Relaxed point defects in LaMg6Ga2 (P4/mmm)

Each is one defect in a periodic cell, named by the atoms that it adds and removes. Nearby atoms may have rearranged, and its site needn't be the most stable one. Unless it was free, the lattice is the bulk crystal's, which may come from another functional.

One interstitial Be atom (BeGa16La8Mg48), relaxed in r2SCAN with the lattice free:
73
Lattice="-8.8851 -9.028 0 8.8851 0 -10.2826 17.7702 -18.056 -20.5652" pbc="T T T"
Mg 15.561 -24.829 -25.752
Mg 17.771 -22.572 -25.754
Mg 20.006 -20.315 -25.759
Mg 22.214 -18.033 -25.759
Mg 13.365 -24.829 -23.486
Mg 15.572 -22.544 -23.485
Mg 13.329 -20.315 -23.512
Mg 17.771 -20.241 -23.527
Mg 15.523 -18.033 -23.495
Mg 20.02 -18.033 -23.495
Mg 17.772 -15.801 -23.489
Mg 20.02 -13.569 -23.495
Ga 11.132 -24.829 -21.859
Ga 11.137 -20.366 -21.882
Ga 15.521 -20.264 -21.882
Ga 15.526 -15.801 -21.859
La 13.291 -18.054 -20.618
La 17.772 -18.026 -20.618
La 17.772 -13.575 -20.618
La 17.772 -9.468 -20.618
Ga 11.137 -20.366 -19.354
Ga 11.041 -15.801 -19.389
Ga 15.526 -15.801 -19.376
Ga 15.521 -11.338 -19.354
Mg 6.638 -22.597 -17.74
Mg 8.886 -20.388 -17.709
Mg 6.687 -18.086 -17.75
Mg 11.086 -18.086 -17.75
Mg 8.886 -15.801 -17.744
Mg 13.293 -15.801 -17.749
Mg 11.086 -13.516 -17.75
Mg 13.329 -11.287 -17.723
Mg 6.652 -20.315 -15.476
Mg 8.886 -18.058 -15.482
Mg 6.676 -15.801 -15.484
Mg 11.097 -15.801 -15.484
Mg 13.329 -13.569 -15.476
Mg 8.886 -13.544 -15.482
Mg 11.121 -11.287 -15.476
Mg 13.329 -9.005 -15.476
Mg 4.408 -15.801 -13.204
Mg 6.638 -13.569 -13.212
Mg 8.886 -11.36 -13.244
Mg 4.444 -11.287 -13.229
Mg 6.687 -9.058 -13.203
Mg 11.086 -9.058 -13.203
Mg 8.886 -6.773 -13.208
Mg 11.086 -4.488 -13.203
Ga 2.156 -15.801 -11.564
Ga 6.635 -11.338 -11.599
Ga 2.252 -11.236 -11.599
Ga 6.731 -6.773 -11.564
La 4.406 -13.548 -10.335
La 4.482 -9.026 -10.335
Be 8.886 -6.773 -10.335
La 8.886 -4.078 -10.335
Ga 2.252 -11.236 -9.071
Ga 2.247 -6.773 -9.093
Ga 6.731 -6.773 -9.106
Ga 6.635 -2.208 -9.071
Mg -2.199 -13.516 -7.467
Mg -2.248 -9.005 -7.458
Mg 2.25 -9.005 -7.458
Mg 0.001 -6.773 -7.463
Mg 4.48 -6.773 -7.466
Mg 2.25 -4.541 -7.458
Mg 0.001 -11.213 -7.426
Mg 4.444 -2.259 -7.441
Mg -2.233 -11.287 -5.194
Mg 0.001 -9.03 -5.188
Mg 2.212 -6.773 -5.186
Mg 4.444 -4.541 -5.194
La -4.403 -4.52 -0.052
